Relaxed surfaces of CrTiTaO6 (P42nm)

Miller indices refer to the conventional cell with roughly a = 4.7 Å, c = 9.1 Å. A slab's termination, or an adsorbate's site, needn't be the most stable one. Unless it was free, the lattice is the bulk crystal's, which may come from another functional.

A (110) slab with O2H added as an adsorbate (12 Cr, 1 H, 74 O, 12 Ta and 12 Ti atoms, net moment 1 μB), relaxed in r2SCAN+U with the first 36 atoms held:
111
Lattice="9.0053 0 0 0 13.0971 0 0 0 24.0479" pbc="T T F"
O 8.98 3.272 6.2
O 8.981 9.821 6.201
O 2.983 3.274 6.274
O 6.013 3.275 6.266
O 2.984 9.822 6.274
O 6.013 9.824 6.268
O 7.456 1.228 7.324
Ta 1.469 3.275 7.347
Ti 7.429 3.273 7.276
O 4.488 5.32 7.35
O 7.458 5.321 7.323
O 7.455 7.775 7.323
Ta 1.471 9.824 7.348
Ti 7.431 9.822 7.277
O 7.457 11.871 7.323
O 1.533 1.212 7.364
O 4.489 1.227 7.35
O 1.532 5.336 7.362
O 1.532 7.761 7.364
O 4.489 7.776 7.351
O 1.531 11.885 7.362
O 4.488 11.868 7.351
Cr 9.001 0 7.539
Cr 4.49 3.274 7.462
Cr 9.001 6.549 7.539
Cr 4.49 9.822 7.463
Ti 2.967 0.001 7.632
Ti 2.966 6.55 7.631
Ta 5.994 6.546 7.653
Ta 5.994 13.096 7.653
O 0.039 3.274 8.789
O 2.959 3.273 8.84
O 6.044 3.274 8.804
O 0.038 9.823 8.789
O 2.958 9.822 8.84
O 6.046 9.823 8.806
O 0.007 0.005 9.478
O 2.987 0 9.477
O 6.018 0 9.497
O 3.002 6.548 9.471
O 6.009 6.546 9.505
O 9 6.543 9.482
Ti 7.632 0.002 10.707
Cr 0.018 3.27 10.741
Ti 2.993 3.259 10.736
Cr 0.014 9.82 10.718
Cr 4.501 0.001 10.784
O 7.488 1.945 10.783
O 1.526 1.963 10.806
O 4.51 1.988 10.764
Ta 6.012 3.272 10.764
O 1.527 4.6 10.78
O 4.505 4.577 10.754
O 7.493 4.631 10.779
Ta 1.486 6.544 10.782
Cr 4.494 6.548 10.772
Ti 7.553 6.549 10.777
O 1.524 8.489 10.763
O 4.513 8.522 10.772
O 7.487 8.46 10.763
Ti 2.991 9.825 10.751
Ta 6.018 9.834 10.769
O 1.521 11.132 10.799
O 4.507 11.105 10.779
O 7.495 11.156 10.767
Ta 1.611 13.091 10.964
O 6.005 6.547 12.042
O 6.03 13.089 12.003
O 3.059 0.008 12.101
O 8.984 0.011 12.073
O 3.006 6.545 12.079
O 9.002 6.553 12.079
O 3.013 3.312 12.74
O 0.012 9.782 12.718
O 2.967 9.763 12.745
O 0.033 3.283 12.765
O 5.989 3.321 12.759
O 6.044 9.806 12.77
Ta 5.959 0.01 13.848
Ta 6.004 6.546 13.895
Ti 2.958 6.566 13.924
Cr 8.997 0 14.012
Cr 0.01 6.55 14.024
Ta 1.369 9.893 14.029
Ta 1.507 3.218 14.118
Cr 4.506 9.828 14.076
O 1.463 11.827 14.069
O 1.5 1.242 14.207
O 4.603 1.311 14.18
O 7.47 1.258 14.197
Ti 7.502 3.249 14.203
Cr 4.537 3.284 14.197
O 1.55 5.326 14.194
O 7.473 5.312 14.196
O 1.553 7.78 14.193
O 4.496 7.781 14.199
O 7.453 7.772 14.246
O 4.543 11.851 14.208
O 7.458 11.875 14.234
O 4.503 5.325 14.256
Ti 7.378 9.852 14.314
Ti 2.997 0.003 14.649
O 3.08 3.273 15.234
O 5.983 3.317 15.237
O 8.994 3.317 15.286
O 5.981 9.812 15.333
O 8.984 9.789 15.302
O 2.987 9.832 15.355
H 3.046 10.516 16.042
O 2.514 12.465 16.308
O 3.487 0.411 16.357

A (110) slab with O2H added as an adsorbate (12 Cr, 1 H, 74 O, 12 Ta and 12 Ti atoms, net moment 1 μB), relaxed in r2SCAN+U with the first 36 atoms held:
111
Lattice="9.0053 0 0 0 13.0971 0 0 0 24.0479" pbc="T T F"
O 8.98 3.272 6.2
O 8.981 9.821 6.201
O 2.983 3.274 6.274
O 6.013 3.275 6.266
O 2.984 9.822 6.274
O 6.013 9.824 6.268
O 7.456 1.228 7.324
Ta 1.469 3.275 7.347
Ti 7.429 3.273 7.276
O 4.488 5.32 7.35
O 7.458 5.321 7.323
O 7.455 7.775 7.323
Ta 1.471 9.824 7.348
Ti 7.431 9.822 7.277
O 7.457 11.871 7.323
O 1.533 1.212 7.364
O 4.489 1.227 7.35
O 1.532 5.336 7.362
O 1.532 7.761 7.364
O 4.489 7.776 7.351
O 1.531 11.885 7.362
O 4.488 11.868 7.351
Cr 9.001 0 7.539
Cr 4.49 3.274 7.462
Cr 9.001 6.549 7.539
Cr 4.49 9.822 7.463
Ti 2.967 0.001 7.632
Ti 2.966 6.55 7.631
Ta 5.994 6.546 7.653
Ta 5.994 13.096 7.653
O 0.039 3.274 8.789
O 2.959 3.273 8.84
O 6.044 3.274 8.804
O 0.038 9.823 8.789
O 2.958 9.822 8.84
O 6.046 9.823 8.806
O 0.001 0.007 9.482
O 3 6.537 9.473
O 6.005 6.536 9.506
O 9 6.522 9.482
O 3.01 13.094 9.477
O 6.003 13.095 9.503
Cr 0.02 3.272 10.738
Ti 2.995 3.261 10.73
O 7.498 8.447 10.745
O 1.51 8.477 10.748
Cr 4.505 0.002 10.822
O 7.492 1.947 10.775
O 1.526 1.967 10.781
O 4.508 1.985 10.772
Ta 6.02 3.271 10.759
O 1.532 4.595 10.791
O 4.504 4.573 10.762
O 7.488 4.625 10.787
Ta 1.479 6.547 10.781
Cr 4.491 6.544 10.774
Ti 7.55 6.561 10.775
O 4.508 8.514 10.751
Cr 0.011 9.819 10.766
Ti 2.98 9.817 10.758
Ta 6.007 9.826 10.763
O 1.517 11.14 10.79
O 4.511 11.106 10.803
O 7.488 11.161 10.781
Ti 7.585 13.091 10.751
Ta 1.559 13.091 10.865
O 6.06 0.032 12.025
O 6.003 6.548 12.049
O 2.989 0.035 12.107
O 8.997 0.014 12.065
O 3.003 6.547 12.088
O 8.998 6.546 12.085
O 3.014 3.297 12.748
O 2.917 9.714 12.685
O 6.083 9.707 12.729
O 0.042 3.261 12.762
O 5.993 3.312 12.759
O 0.015 9.79 12.764
O 4.496 11.795 13.747
Ti 2.96 6.543 13.928
Ta 5.998 6.528 13.9
Ta 5.966 13.059 13.915
Cr 9.003 0.008 13.991
Cr 9.003 6.524 14.031
Cr 4.482 9.793 13.988
O 4.545 1.269 14.084
Ta 1.49 3.22 14.121
O 1.541 1.219 14.212
O 7.469 1.247 14.175
Ti 7.469 3.229 14.196
Cr 4.505 3.258 14.177
O 1.542 5.297 14.195
O 7.46 5.284 14.204
O 1.531 7.732 14.233
O 4.491 7.746 14.229
Ta 1.463 9.822 14.189
O 1.488 11.862 14.17
O 7.494 11.871 14.203
Ti 3.018 13.005 14.204
O 4.496 5.293 14.25
O 7.439 7.749 14.297
Ti 7.43 9.831 14.263
O 3.076 3.245 15.242
O 5.958 3.258 15.226
O 3.004 9.863 15.223
O 8.984 3.274 15.285
O 8.966 9.787 15.342
O 5.966 9.969 15.256
O 5.131 12.597 16.041
O 3.703 12.742 15.965
H 5.246 11.612 16.106

A (110) slab with O2H added as an adsorbate (12 Cr, 1 H, 74 O, 12 Ta and 12 Ti atoms, net moment 1 μB), relaxed in r2SCAN+U with the first 36 atoms held:
111
Lattice="9.0053 0 0 0 13.0971 0 0 0 24.0479" pbc="T T F"
O 8.98 3.272 6.2
O 8.981 9.821 6.201
O 2.983 3.274 6.274
O 6.013 3.275 6.266
O 2.984 9.822 6.274
O 6.013 9.824 6.268
O 7.456 1.228 7.324
Ta 1.469 3.275 7.347
Ti 7.429 3.273 7.276
O 4.488 5.32 7.35
O 7.458 5.321 7.323
O 7.455 7.775 7.323
Ta 1.471 9.824 7.348
Ti 7.431 9.822 7.277
O 7.457 11.871 7.323
O 1.533 1.212 7.364
O 4.489 1.227 7.35
O 1.532 5.336 7.362
O 1.532 7.761 7.364
O 4.489 7.776 7.351
O 1.531 11.885 7.362
O 4.488 11.868 7.351
Cr 9.001 0 7.539
Cr 4.49 3.274 7.462
Cr 9.001 6.549 7.539
Cr 4.49 9.822 7.463
Ti 2.967 0.001 7.632
Ti 2.966 6.55 7.631
Ta 5.994 6.546 7.653
Ta 5.994 13.096 7.653
O 0.039 3.274 8.789
O 2.959 3.273 8.84
O 6.044 3.274 8.804
O 0.038 9.823 8.789
O 2.958 9.822 8.84
O 6.046 9.823 8.806
O 3.004 6.545 9.472
O 6.005 6.545 9.506
O 8.996 6.545 9.479
O 0.014 13.093 9.478
O 3.001 13.092 9.475
O 6.003 13.093 9.502
Ti 7.583 13.093 10.729
Ta 1.528 -0.001 10.834
O 1.52 1.946 10.78
O 7.491 1.922 10.761
O 4.508 1.976 10.774
Cr 0.017 3.271 10.771
Ti 2.987 3.274 10.771
Ta 6.014 3.265 10.773
O 1.522 4.605 10.774
O 4.51 4.572 10.774
O 7.489 4.632 10.774
Ta 1.48 6.547 10.773
Cr 4.493 6.546 10.773
Ti 7.55 6.544 10.774
O 1.521 8.488 10.767
O 4.509 8.519 10.767
O 7.491 8.46 10.768
Cr 0.016 9.82 10.766
Ti 2.986 9.822 10.77
Ta 6.013 9.819 10.772
O 1.521 11.146 10.786
O 4.511 11.115 10.784
O 7.488 11.171 10.772
Cr 4.493 13.095 10.783
O 6.024 0.011 12.014
O 6.004 6.551 12.044
O 3.013 0 12.098
O 8.985 0 12.058
O 3.003 6.548 12.077
O 8.998 6.548 12.073
O 2.958 3.283 12.712
O 6.047 3.276 12.744
O 2.957 9.788 12.71
O 6.049 9.786 12.747
O 0.035 3.276 12.756
O 0.039 9.802 12.757
Ta 5.989 0.002 13.858
Ti 2.968 6.537 13.916
Ta 5.995 6.547 13.896
Cr 9.001 6.542 14.013
Ti 2.961 13.075 14.039
Cr 8.985 13.091 13.987
Cr 4.491 3.267 14.083
Cr 4.487 9.817 14.078
O 4.519 11.84 14.109
O 1.498 11.868 14.128
O 1.511 1.208 14.16
O 4.503 1.226 14.17
O 7.46 1.224 14.22
Ta 1.473 3.264 14.193
O 1.533 5.33 14.195
O 4.489 5.315 14.205
O 7.454 5.317 14.228
O 1.536 7.754 14.205
O 4.485 7.768 14.218
O 7.456 7.77 14.242
Ta 1.461 9.812 14.184
O 7.452 11.862 14.214
Ti 7.43 3.263 14.27
Ti 7.42 9.825 14.273
O 2.982 3.248 15.279
O 6.013 3.266 15.285
O 8.982 3.272 15.345
O 6.005 9.828 15.289
O 8.979 9.818 15.344
O 2.986 9.866 15.271
O 2.966 12.9 16.176
O 4.165 13.012 16.748
H 3.988 12.816 17.687

A (110) slab with O2H added as an adsorbate (12 Cr, 1 H, 74 O, 12 Ta and 12 Ti atoms, net moment 0.9 μB), relaxed in r2SCAN+U with the first 36 atoms held:
111
Lattice="9.0053 0 0 0 13.0971 0 0 0 24.0479" pbc="T T F"
O 8.98 3.272 6.2
O 8.981 9.821 6.201
O 2.983 3.274 6.274
O 6.013 3.275 6.266
O 2.984 9.822 6.274
O 6.013 9.824 6.268
O 7.456 1.228 7.324
Ta 1.469 3.275 7.347
Ti 7.429 3.273 7.276
O 4.488 5.32 7.35
O 7.458 5.321 7.323
O 7.455 7.775 7.323
Ta 1.471 9.824 7.348
Ti 7.431 9.822 7.277
O 7.457 11.871 7.323
O 1.533 1.212 7.364
O 4.489 1.227 7.35
O 1.532 5.336 7.362
O 1.532 7.761 7.364
O 4.489 7.776 7.351
O 1.531 11.885 7.362
O 4.488 11.868 7.351
Cr 9.001 0 7.539
Cr 4.49 3.274 7.462
Cr 9.001 6.549 7.539
Cr 4.49 9.822 7.463
Ti 2.967 0.001 7.632
Ti 2.966 6.55 7.631
Ta 5.994 6.546 7.653
Ta 5.994 13.096 7.653
O 0.039 3.274 8.789
O 2.959 3.273 8.84
O 6.044 3.274 8.804
O 0.038 9.823 8.789
O 2.958 9.822 8.84
O 6.046 9.823 8.806
O 0.014 -0.001 9.478
O 3.001 0 9.475
O 6.003 0 9.501
O 3.004 6.548 9.472
O 6.005 6.548 9.505
O 8.996 6.55 9.478
Ti 7.584 13.093 10.728
Ta 1.53 0 10.837
Cr 4.494 0 10.784
O 1.521 1.949 10.785
O 7.49 1.925 10.765
O 4.508 1.98 10.78
Cr 0.017 3.273 10.771
Ti 2.989 3.275 10.773
Ta 6.015 3.271 10.774
O 1.521 4.606 10.769
O 4.51 4.575 10.769
O 7.49 4.635 10.769
Ta 1.479 6.547 10.772
Cr 4.493 6.548 10.773
Ti 7.55 6.549 10.775
O 1.523 8.49 10.772
O 4.509 8.522 10.772
O 7.49 8.463 10.772
Cr 0.016 9.821 10.768
Ti 2.984 9.824 10.775
Ta 6.011 9.824 10.775
O 1.519 11.148 10.781
O 4.51 11.118 10.778
O 7.49 11.172 10.766
O 6.004 6.549 12.045
O 6.026 13.096 12.013
O 3.003 6.544 12.077
O 8.999 6.548 12.073
O 3.013 13.088 12.097
O 8.986 13.095 12.058
O 2.956 3.305 12.71
O 6.049 3.295 12.743
O 2.958 9.805 12.712
O 6.048 9.806 12.747
O 0.034 3.288 12.756
O 0.039 9.814 12.759
Ta 5.989 0.013 13.858
Ti 2.969 6.544 13.916
Ta 5.996 6.555 13.897
Cr 8.986 0.001 13.988
Cr 9.001 6.55 14.014
Ti 2.963 13.084 14.046
O 1.506 1.219 14.14
O 4.506 1.247 14.113
Cr 4.492 3.276 14.076
Cr 4.487 9.826 14.084
O 4.517 11.858 14.145
O 7.462 1.233 14.214
Ta 1.475 3.27 14.194
O 1.533 5.337 14.202
O 4.49 5.324 14.212
O 7.454 5.326 14.234
O 1.536 7.761 14.2
O 4.485 7.777 14.211
O 7.457 7.78 14.233
Ta 1.463 9.818 14.19
O 1.504 11.878 14.151
O 7.456 11.872 14.217
Ti 7.43 3.271 14.268
Ti 7.422 9.838 14.274
O 2.986 3.243 15.277
O 6.013 3.264 15.283
O 8.983 3.279 15.344
O 6.007 9.831 15.289
O 8.979 9.825 15.347
O 2.984 9.86 15.273
O 3.007 0.038 16.173
O 4.235 0.163 16.69
H 4.067 0.275 17.643

A (110) slab with O2H added as an adsorbate (12 Cr, 1 H, 74 O, 12 Ta and 12 Ti atoms, net moment 1 μB), relaxed in r2SCAN+U with the first 36 atoms held:
111
Lattice="9.0053 0 0 0 13.0971 0 0 0 24.0479" pbc="T T F"
O 8.98 3.272 6.2
O 8.981 9.821 6.201
O 2.983 3.274 6.274
O 6.013 3.275 6.266
O 2.984 9.822 6.274
O 6.013 9.824 6.268
O 7.456 1.228 7.324
Ta 1.469 3.275 7.347
Ti 7.429 3.273 7.276
O 4.488 5.32 7.35
O 7.458 5.321 7.323
O 7.455 7.775 7.323
Ta 1.471 9.824 7.348
Ti 7.431 9.822 7.277
O 7.457 11.871 7.323
O 1.533 1.212 7.364
O 4.489 1.227 7.35
O 1.532 5.336 7.362
O 1.532 7.761 7.364
O 4.489 7.776 7.351
O 1.531 11.885 7.362
O 4.488 11.868 7.351
Cr 9.001 0 7.539
Cr 4.49 3.274 7.462
Cr 9.001 6.549 7.539
Cr 4.49 9.822 7.463
Ti 2.967 0.001 7.632
Ti 2.966 6.55 7.631
Ta 5.994 6.546 7.653
Ta 5.994 13.096 7.653
O 0.039 3.274 8.789
O 2.959 3.273 8.84
O 6.044 3.274 8.804
O 0.038 9.823 8.789
O 2.958 9.822 8.84
O 6.046 9.823 8.806
O 2.986 0.001 9.477
O 6.018 0.001 9.496
O 3.002 6.549 9.471
O 6.009 6.547 9.505
O 8.999 6.558 9.482
O 0.008 13.092 9.478
Cr 0.018 3.27 10.719
Ti 2.989 3.27 10.748
Cr 0.014 9.821 10.74
Ti 2.995 9.836 10.739
Ti 7.632 13.093 10.706
Cr 4.5 -0.001 10.784
O 7.491 1.94 10.768
O 1.528 1.962 10.798
O 4.511 1.992 10.788
Ta 6.017 3.265 10.767
O 1.523 4.606 10.762
O 4.512 4.575 10.769
O 7.496 4.635 10.759
Cr 4.494 6.548 10.772
Ti 7.552 6.543 10.777
Ta 1.485 6.552 10.781
O 1.527 8.495 10.781
O 4.509 8.519 10.757
O 7.483 8.464 10.783
Ta 6.012 9.829 10.766
O 1.521 11.13 10.809
O 4.504 11.109 10.755
O 7.492 11.151 10.779
Ta 1.611 13.094 10.964
O 6.004 6.546 12.043
O 6.03 13.078 12.001
O 8.983 0.014 12.072
O 9.002 6.541 12.078
O 3.006 6.552 12.078
O 3.058 13.087 12.103
O 0.036 3.291 12.725
O 2.964 3.34 12.746
O 3.022 9.786 12.736
O 6.06 3.324 12.765
O 0.009 9.788 12.757
O 5.973 9.818 12.763
Ta 5.96 0.012 13.846
Ti 2.957 6.555 13.922
Ta 6.002 6.554 13.896
Ta 1.384 3.226 14.048
Cr 0.009 6.553 14.024
Cr 8.999 13.094 14.012
O 1.5 1.259 14.144
O 4.586 1.295 14.11
Cr 4.516 3.291 14.063
Ta 1.491 9.896 14.097
O 1.466 11.834 14.082
O 7.455 1.23 14.237
O 1.554 5.32 14.197
O 4.492 5.335 14.212
O 7.458 5.332 14.247
O 1.546 7.771 14.186
O 4.503 7.791 14.243
O 7.465 7.793 14.195
Cr 4.522 9.831 14.209
Ti 7.495 9.858 14.202
O 7.474 11.846 14.193
Ti 7.383 3.254 14.314
O 4.557 11.843 14.283
Ti 2.988 0.013 14.629
O 3.059 9.836 15.231
O 5.972 9.796 15.239
O 5.988 3.301 15.329
O 8.99 3.312 15.308
O 8.988 9.79 15.28
O 3.006 3.27 15.358
H 3.096 2.574 16.032
O 3.39 0.643 16.312
O 2.384 12.728 16.311

A (110) slab with O2H added as an adsorbate (12 Cr, 1 H, 74 O, 12 Ta and 12 Ti atoms, net moment 1 μB), relaxed in r2SCAN+U with the first 36 atoms held:
111
Lattice="9.0053 0 0 0 13.0971 0 0 0 24.0479" pbc="T T F"
O 8.98 3.272 6.2
O 8.981 9.821 6.201
O 2.983 3.274 6.274
O 6.013 3.275 6.266
O 2.984 9.822 6.274
O 6.013 9.824 6.268
O 7.456 1.228 7.324
Ta 1.469 3.275 7.347
Ti 7.429 3.273 7.276
O 4.488 5.32 7.35
O 7.458 5.321 7.323
O 7.455 7.775 7.323
Ta 1.471 9.824 7.348
Ti 7.431 9.822 7.277
O 7.457 11.871 7.323
O 1.533 1.212 7.364
O 4.489 1.227 7.35
O 1.532 5.336 7.362
O 1.532 7.761 7.364
O 4.489 7.776 7.351
O 1.531 11.885 7.362
O 4.488 11.868 7.351
Cr 9.001 0 7.539
Cr 4.49 3.274 7.462
Cr 9.001 6.549 7.539
Cr 4.49 9.822 7.463
Ti 2.967 0.001 7.632
Ti 2.966 6.55 7.631
Ta 5.994 6.546 7.653
Ta 5.994 13.096 7.653
O 0.039 3.274 8.789
O 2.959 3.273 8.84
O 6.044 3.274 8.804
O 0.038 9.823 8.789
O 2.958 9.822 8.84
O 6.046 9.823 8.806
O 0.031 0.004 9.482
O 6.011 -0.001 9.495
O 3.006 6.535 9.473
O 6.008 6.536 9.506
O 9 6.527 9.481
O 2.972 13.095 9.483
Cr 0.013 3.27 10.738
Ti 2.995 3.254 10.728
O 7.487 8.448 10.749
Ti 7.625 13.091 10.701
Cr 4.496 0.005 10.775
O 7.487 1.944 10.762
O 1.529 1.961 10.816
O 4.503 1.986 10.751
Ta 6.017 3.271 10.761
O 1.531 4.592 10.788
O 4.513 4.575 10.766
O 7.48 4.625 10.789
Ta 1.483 6.541 10.774
Cr 4.498 6.546 10.776
Ti 7.551 6.563 10.776
O 1.524 8.476 10.755
O 4.518 8.515 10.755
Cr 0.011 9.808 10.761
Ti 2.987 9.817 10.755
Ta 6.007 9.836 10.769
O 1.517 11.136 10.812
O 4.512 11.112 10.778
O 7.492 11.162 10.77
Ta 1.574 13.081 10.959
O 6.021 0.026 12.014
O 3.073 0.013 12.105
O 8.949 0.028 12.055
O 3.008 6.541 12.083
O 9.002 6.542 12.075
O 6.009 6.558 12.058
O 3.044 3.314 12.745
O 0.004 9.714 12.741
O 2.993 9.739 12.688
O 6.064 9.785 12.747
O 5.982 3.244 12.772
O 0.004 3.304 12.756
O 1.527 11.822 13.812
Ta 5.999 0.032 13.853
Ti 2.97 6.519 13.919
Ta 6.01 6.568 13.91
O 1.538 1.243 13.979
Cr 0.007 6.519 14.015
Ta 1.497 3.212 14.081
Ta 1.489 9.806 14.117
Cr 4.507 9.814 14.078
Cr 0.041 13.072 14.057
O 7.478 1.247 14.229
Ti 7.486 3.25 14.203
Cr 4.51 3.259 14.21
O 1.55 5.297 14.174
O 4.515 5.3 14.248
O 7.455 5.289 14.207
O 1.539 7.733 14.218
O 4.487 7.756 14.22
O 4.541 11.858 14.194
O 7.445 11.878 14.21
O 4.513 1.238 14.281
O 7.484 7.753 14.286
Ti 7.442 9.854 14.26
Ti 2.947 13.001 14.269
O 3.051 3.246 15.24
O 5.967 3.283 15.242
O 2.97 9.88 15.24
O 0.003 3.259 15.273
O 6.031 9.801 15.278
O 0.026 9.967 15.323
O 0.771 12.818 16.049
O 2.216 12.894 16.027
H 0.627 11.868 16.258

A (110) slab (12 Cr, 72 O, 12 Ta and 12 Ti atoms), relaxed in r2SCAN+U with the first 36 atoms held:
108
Lattice="9.0053 0 0 0 13.0971 0 0 0 24.0479" pbc="T T F"
O 8.98 3.272 6.2
O 8.981 9.821 6.201
O 2.983 3.274 6.274
O 6.013 3.275 6.266
O 2.984 9.822 6.274
O 6.013 9.824 6.268
O 7.456 1.228 7.324
Ta 1.469 3.275 7.347
Ti 7.429 3.273 7.276
O 4.488 5.32 7.35
O 7.458 5.321 7.323
O 7.455 7.775 7.323
Ta 1.471 9.824 7.348
Ti 7.431 9.822 7.277
O 7.457 11.871 7.323
O 1.533 1.212 7.364
O 4.489 1.227 7.35
O 1.532 5.336 7.362
O 1.532 7.761 7.364
O 4.489 7.776 7.351
O 1.531 11.885 7.362
O 4.488 11.868 7.351
Cr 9.001 0 7.539
Cr 4.49 3.274 7.462
Cr 9.001 6.549 7.539
Cr 4.49 9.822 7.463
Ti 2.967 0.001 7.632
Ti 2.966 6.55 7.631
Ta 5.994 6.546 7.653
Ta 5.994 13.096 7.653
O 0.039 3.274 8.789
O 2.959 3.273 8.84
O 6.044 3.274 8.804
O 0.038 9.823 8.789
O 2.958 9.822 8.84
O 6.046 9.823 8.806
O 8.997 -0.001 9.479
O 3.004 6.547 9.473
O 6.005 6.547 9.506
O 8.996 6.548 9.479
O 3.004 13.095 9.473
O 6.005 13.096 9.506
Ta 1.48 -0.001 10.774
Cr 4.493 0 10.774
O 1.523 1.942 10.774
O 7.49 1.916 10.772
O 4.51 1.974 10.772
Cr 0.017 3.273 10.773
Ti 2.99 3.271 10.771
Ta 6.014 3.276 10.773
O 1.522 4.604 10.775
O 4.51 4.573 10.774
O 7.489 4.631 10.774
Ta 1.481 6.545 10.774
Cr 4.493 6.548 10.774
Ti 7.551 6.552 10.773
O 1.521 8.49 10.774
O 4.509 8.522 10.773
O 7.49 8.465 10.773
Cr 0.015 9.822 10.774
Ti 2.983 9.82 10.774
Ta 6.008 9.824 10.774
O 4.51 11.122 10.775
O 1.522 11.153 10.776
O 7.489 11.18 10.775
Ti 7.55 13.096 10.774
O 6.006 0 12.041
O 6.005 6.549 12.041
O 3.004 -0.001 12.075
O 8.996 0 12.069
O 3.004 6.548 12.075
O 8.996 6.548 12.069
O 2.959 3.273 12.708
O 6.045 3.271 12.741
O 2.959 9.822 12.708
O 6.047 9.819 12.742
O 0.038 3.272 12.758
O 0.039 9.822 12.758
Ta 5.994 0.001 13.895
Ti 2.967 6.548 13.917
Ta 5.994 6.548 13.894
Ti 2.967 13.095 13.915
Cr 9.001 -0.001 14.009
Cr 9.001 6.548 14.008
Cr 4.49 3.274 14.085
Cr 4.49 9.822 14.085
O 1.533 1.211 14.187
O 4.488 1.226 14.198
O 7.456 1.227 14.226
Ta 1.472 3.272 14.197
O 1.532 5.335 14.184
O 4.49 5.32 14.196
O 7.456 5.321 14.224
O 1.532 7.759 14.186
O 4.488 7.775 14.198
O 7.457 7.775 14.226
Ta 1.471 9.822 14.2
O 1.532 11.884 14.183
O 4.49 11.868 14.196
O 7.456 11.87 14.224
Ti 7.431 3.274 14.271
Ti 7.43 9.822 14.271
O 2.983 3.275 15.273
O 6.013 3.275 15.28
O 8.98 3.274 15.345
O 2.984 9.822 15.274
O 6.013 9.823 15.28
O 8.98 9.823 15.346
